Relaxed point defects in Sc2Si2O7 (Fd-3m)

Each is one defect in a periodic cell, named by the atoms that it adds and removes. Nearby atoms may have rearranged, and its site needn't be the most stable one. Unless it was free, the lattice is the bulk crystal's, which may come from another functional.

One interstitial Co atom (CoO56Sc16Si16, atomic moments summing to 1 μB), loosely relaxed in r2SCAN:
89
Lattice="0 9.2863 0 -9.2863 0 0 0 0 9.2863" pbc="T T T"
Si -4.633 0.007 0.001
Si -2.339 2.345 0.024
Si -6.939 6.945 0.025
Sc -6.933 2.365 0.122
O -1.192 3.525 0.681
O -5.768 8.1 0.692
O -3.379 5.908 1.022
O -0.642 5.843 1.131
O -3.443 8.642 1.136
O -5.336 1.117 1.198
O -8.122 1.16 1.207
O -1.623 1.184 1.175
O -8.165 3.948 1.192
O -8.1 7.658 1.176
O -3.482 2.93 1.262
O -6.353 5.799 1.256
Co -4.617 4.657 1.617
O -1.133 8.152 1.623
O -5.964 3.32 1.806
Sc -2.229 4.715 2.25
Si -2.296 0.012 2.323
Si -9.275 6.988 2.319
Sc -4.555 7.041 2.277
Sc -6.99 9.227 2.348
Si -4.661 2.214 2.398
Sc -0.032 2.271 2.393
Si -7.07 4.624 2.394
O -8.177 5.794 3.049
O -3.487 1.112 3.053
O -1.175 6.298 3.444
O -2.984 8.112 3.447
O -1.15 0.682 3.486
O -7.727 3.465 3.549
O -1.193 3.49 3.488
O -8.597 8.127 3.488
O -5.792 8.092 3.49
O -5.817 1.559 3.553
O -4.023 3.409 3.564
O -5.88 5.267 3.563
O -8.139 1.149 3.996
O -3.498 5.796 3.957
Sc -0.037 4.667 4.634
Si -2.325 6.961 4.614
Sc -4.639 9.262 4.645
Si -6.984 2.3 4.683
Sc -2.397 2.395 4.66
Si -4.656 4.635 4.682
Sc -6.906 6.9 4.653
Si -0.004 9.276 4.661
O -1.164 8.12 5.315
O -5.824 3.465 5.38
O -1.595 5.796 5.745
O -0.696 1.145 5.828
O -3.506 1.173 5.811
O -3.471 3.977 5.817
O -8.116 5.78 5.808
O -5.313 5.817 5.819
O -3.487 7.695 5.75
O -8.137 8.588 5.828
O -6.304 1.158 5.856
O -8.128 2.978 5.855
O -1.148 3.479 6.271
O -5.804 8.142 6.273
Sc -2.294 0.029 6.926
Si -2.257 4.667 6.923
Si -4.621 7.031 6.924
Sc -4.735 2.225 6.994
Si -0.014 2.301 6.986
Sc -7.06 4.537 6.973
Sc -9.237 6.983 6.956
Si -6.984 9.273 6.99
O -3.349 5.938 7.514
O -8.153 1.133 7.68
O -1.178 1.652 8.142
O -8.611 3.468 8.148
O -5.832 3.458 8.145
O -2.961 3.525 8.117
O -1.106 5.351 8.089
O -5.758 6.335 8.122
O -7.634 8.107 8.143
O -3.933 8.178 8.095
O -1.102 8.184 8.078
O -5.817 0.674 8.152
O -3.51 1.211 8.612
O -8.077 5.778 8.606
Sc -4.492 4.802 8.782
Sc -9.255 0.054 9.266
Si -9.28 4.65 9.284
Sc -2.238 7.063 9.275

One interstitial Co atom (CoO56Sc16Si16, charge +2, atomic moments summing to 2.9 μB), loosely relaxed in r2SCAN:
89
Lattice="0 9.2863 0 -9.2863 0 0 0 0 9.2863" pbc="T T T"
Sc -6.974 2.329 0.026
Si -2.336 2.359 0.015
Si -6.927 6.951 0.012
O -1.174 3.54 0.664
O -5.746 8.11 0.663
O -3.445 5.839 1.125
O -0.626 5.859 1.105
O -3.426 8.657 1.104
O -5.337 1.124 1.166
O -8.126 1.162 1.18
O -1.641 1.22 1.183
O -3.534 3.046 1.217
O -8.157 3.951 1.164
O -6.234 5.751 1.212
O -8.065 7.647 1.18
O -1.12 8.164 1.606
O -5.892 3.392 1.736
Co -4.566 4.718 2.245
Sc -2.007 4.758 2.205
Sc -4.532 7.275 2.204
Si -2.281 0.028 2.312
Si -9.254 7.005 2.31
Si -4.678 2.189 2.354
Sc -0.018 2.259 2.376
Si -7.094 4.609 2.356
Sc -7.016 9.277 2.371
O -3.487 1.125 3.015
O -8.157 5.799 3.013
O -1.174 6.299 3.424
O -2.986 8.108 3.423
O -1.159 0.687 3.49
O -5.837 1.568 3.514
O -7.718 3.45 3.514
O -1.187 3.483 3.481
O -8.597 8.125 3.491
O -5.803 8.101 3.481
O -4.058 3.391 3.573
O -5.891 5.229 3.57
O -3.534 5.748 3.918
O -8.146 1.139 3.981
Sc -2.358 2.327 4.642
Sc -6.974 6.942 4.638
Si -2.335 6.949 4.604
Si -6.992 2.294 4.669
Sc -0.017 4.59 4.702
Sc -4.692 9.27 4.7
Si -0.015 9.269 4.661
Si -4.678 4.61 4.775
O -1.177 8.111 5.308
O -5.838 3.45 5.395
O -1.64 5.781 5.743
O -3.504 7.644 5.742
O -6.304 1.14 5.824
O -0.701 1.144 5.819
O -3.501 1.16 5.804
O -8.146 2.982 5.824
O -3.486 3.948 5.838
O -8.125 5.783 5.802
O -5.337 5.798 5.84
O -8.139 8.582 5.817
O -1.159 3.473 6.277
O -5.811 8.127 6.275
Sc -2.29 0.026 6.928
Si -2.28 4.652 6.936
Sc -9.253 6.983 6.944
Si -4.634 7.005 6.933
Sc -4.691 2.26 6.984
Si -0.016 2.302 6.98
Sc -7.015 4.589 6.97
Si -6.982 9.271 6.979
O -3.426 5.86 7.592
O -8.14 1.146 7.667
O -5.811 0.688 8.123
O -1.176 1.654 8.14
O -8.596 3.473 8.124
O -5.803 3.482 8.149
O -2.987 3.541 8.142
O -1.119 5.357 8.085
O -5.746 6.301 8.14
O -7.63 8.111 8.139
O -3.927 8.165 8.085
O -1.127 8.157 8.093
O -3.506 1.223 8.608
O -8.065 5.784 8.602
Sc -4.532 4.761 8.973
Si -4.634 0.03 9.245
Si -9.254 4.653 9.245
Sc -2.274 7.024 9.23
Sc -9.256 0.026 9.262

One interstitial Co atom (CoO56Sc16Si16, charge +4, atomic moments summing to 1 μB), loosely relaxed in r2SCAN:
89
Lattice="0 9.2863 0 -9.2863 0 0 0 0 9.2863" pbc="T T T"
O -5.763 8.135 0.642
O -1.13 3.523 0.666
O -5.351 1.156 1.142
O -8.101 3.947 1.13
O -0.593 5.86 1.102
O -3.451 8.633 1.105
O -8.136 1.167 1.153
O -1.67 1.223 1.196
O -6.246 5.789 1.174
O -3.504 5.76 1.205
O -8.077 7.669 1.163
O -3.492 3.099 1.395
O -1.129 8.158 1.608
O -5.758 3.507 1.724
Sc -1.903 4.768 2.194
Sc -4.617 7.255 2.173
Si -7.084 4.654 2.309
Si -9.234 7.019 2.308
Si -2.299 9.284 2.313
Sc -7.03 0.01 2.356
Si -4.682 2.105 2.362
Sc -0.01 2.264 2.355
Co -4.445 4.565 2.399
O -3.518 1.071 3.04
O -8.101 5.833 3.016
O -1.13 6.297 3.441
O -2.995 8.04 3.41
O -1.184 0.674 3.498
O -5.871 1.576 3.483
O -7.667 3.484 3.479
O -1.18 3.47 3.493
O -5.758 5.24 3.456
O -8.599 8.147 3.485
O -5.822 8.114 3.476
O -4.162 3.337 3.627
O -3.492 5.569 3.865
O -8.169 1.168 3.963
Si -2.282 6.97 4.613
Si -0.02 9.281 4.649
Si -7.006 2.31 4.654
Sc -2.226 2.252 4.713
Sc -0.012 4.61 4.699
Sc -7.043 7.083 4.701
Sc -4.673 9.257 4.692
Si -4.682 4.602 4.859
O -1.168 8.12 5.323
O -5.872 3.482 5.388
O -1.67 5.767 5.74
O -3.511 7.608 5.714
O -3.491 1.149 5.814
O -6.301 1.16 5.804
O -0.699 1.151 5.812
O -8.17 3.001 5.795
O -8.135 5.81 5.796
O -5.349 5.823 5.807
O -8.136 8.609 5.801
O -3.518 3.924 5.893
O -1.185 3.465 6.29
O -5.813 8.14 6.266
Sc -2.303 0.002 6.95
Si -4.638 7.013 6.925
Si -6.974 0.004 6.96
Sc -4.666 2.272 6.999
Si -0.022 2.314 6.969
Sc -7.031 4.603 6.952
Si -2.299 4.65 6.966
Sc -9.261 6.964 6.986
O -8.136 1.162 7.64
O -3.451 5.859 7.617
O -5.813 0.697 8.11
O -1.168 1.639 8.13
O -8.599 3.478 8.102
O -5.821 3.488 8.137
O -1.128 5.356 8.092
O -5.762 6.323 8.115
O -7.648 8.13 8.12
O -1.158 8.128 8.121
O -3.927 8.186 8.064
O -2.996 3.553 8.209
O -3.513 1.252 8.645
O -8.077 5.8 8.581
Sc -4.618 4.793 8.995
Si -4.638 0.039 9.238
Sc -7.044 2.262 9.167
Si -9.234 4.655 9.23
Sc -2.308 7.004 9.247
Si -2.281 2.35 9.279
Si -6.942 6.977 9.274
Sc -9.265 9.269 9.284
